Relaxed crystal structures

RbCoI4 (P-1), relaxed in r2SCAN+U+rVV10:
{"group": "P-1", "cell": {"a": 6.82, "b": 7.744, "c": 10.537, "alpha": 108.77, "beta": 106.55, "gamma": 91.9}, "sites": [["Rb", "2i", 0.2038, 0.3781, 0.2475], ["Co", "2i", 0.3269, 0.1832, 0.7423], ["I", "2i", 0.0614, 0.0836, 0.8464], ["I", "2i", 0.228, 0.4209, 0.6186], ["I", "2i", 0.3371, 0.657, 0.0475], ["I", "2i", 0.3803, 0.8791, 0.5643]]}

Tl2CoI4 (P21), relaxed in r2SCAN+U+rVV10:
{"group": "P2_1", "cell": {"a": 7.727, "b": 8.008, "c": 9.203, "beta": 107.54}, "sites": [["Tl", "2a", 0.767, 0.25, 0.4436], ["Tl", "2a", 0.7483, 0.2406, 0.9349], ["Co", "2a", 0.2153, 0.2949, 0.3003], ["I", "2a", 0.404, 0.3268, 0.5864], ["I", "2a", 0.4122, 0.3193, 0.1153], ["I", "2a", 0.0244, 0.0221, 0.2485], ["I", "2a", -0.033, 0.5287, 0.2325]]}

SrCoI4 (I41/a), relaxed in r2SCAN+U+rVV10:
{"group": "I4_1/a", "origin": 2, "cell": {"a": 7.394, "c": 16.454}, "sites": [["Co", "4a", 0, 0.25, 0.125], ["Sr", "4b", 0, 0.25, 0.625], ["I", "16f", 0.1612, -0.0099, 0.2063]]}

CoP2I6 (C2/c), relaxed in r2SCAN+U+rVV10:
{"group": "C2/c", "cell": {"a": 15.088, "b": 7.947, "c": 11.647, "beta": 96.61}, "sites": [["Co", "4e", 0, 0.1581, 0.25], ["P", "8f", -0.0119, -0.0358, 0.089], ["I", "8f", 0.1423, 0.3316, 0.2641], ["I", "8f", 0.0681, -0.3024, 0.1156], ["I", "8f", -0.1696, -0.1064, 0.0567]]}

CoPtI6 (R-3), relaxed in r2SCAN+U+rVV10:
{"group": "R-3", "cell": {"a": 6.872, "c": 18.672}, "sites": [["Pt", "3a", 0, 0, 0], ["Co", "3b", 0, 0, 0.5], ["I", "18f", 0.3235, 0.3237, 0.0828]]}

CoPtI6 (C2), relaxed in r2SCAN+U+rVV10:
{"group": "C2", "cell": {"a": 6.903, "b": 11.957, "c": 6.972, "beta": 108.43}, "sites": [["Co", "2a", 0, 0, 0], ["Pt", "2a", 0, 0.6659, 0], ["I", "4c", 0.2206, 0.8274, 0.2395], ["I", "4c", 0.2413, 0.5101, 0.2368], ["I", "4c", 0.2434, 0.6597, 0.7663]]}

CoI6 (I41/a), relaxed in r2SCAN+U+rVV10:
{"group": "I4_1/a", "origin": 2, "cell": {"a": 12.256, "c": 8.366}, "sites": [["Co", "4a", 0, 0.25, 0.125], ["I", "8d", 0.25, 0.25, 0.75], ["I", "16f", 0.1002, 0.3866, 0.941]]}

Cu2CoI4 (I-42m), relaxed in HSE06:
{"group": "I-42m", "cell": {"a": 6.161, "c": 11.984}, "sites": [["Cu", "4d", 0, 0.5, 0.25], ["Co", "2a", 0, 0, 0], ["I", "8i", 0.2474, 0.2474, 0.1246]]}

AgCoNI3 (P-31m), relaxed in r2SCAN+U+rVV10:
{"group": "P-31m", "cell": {"a": 7.349, "c": 9.554}, "sites": [["Ag", "2c", "1/3", "2/3", 0], ["Co", "2e", 0, 0, 0.2264], ["N", "2e", 0, 0, 0.4425], ["I", "6k", 0.3446, 0, 0.1901]]}

CuCoI3 (P63), relaxed in r2SCAN+U+rVV10:
{"group": "P6_3", "cell": {"a": 7.223, "c": 6.749}, "sites": [["Cu", "2b", "1/3", "2/3", 0], ["Co", "2b", "1/3", "2/3", 0.3818], ["I", "6c", 0.0093, 0.3285, 0.5475]]}
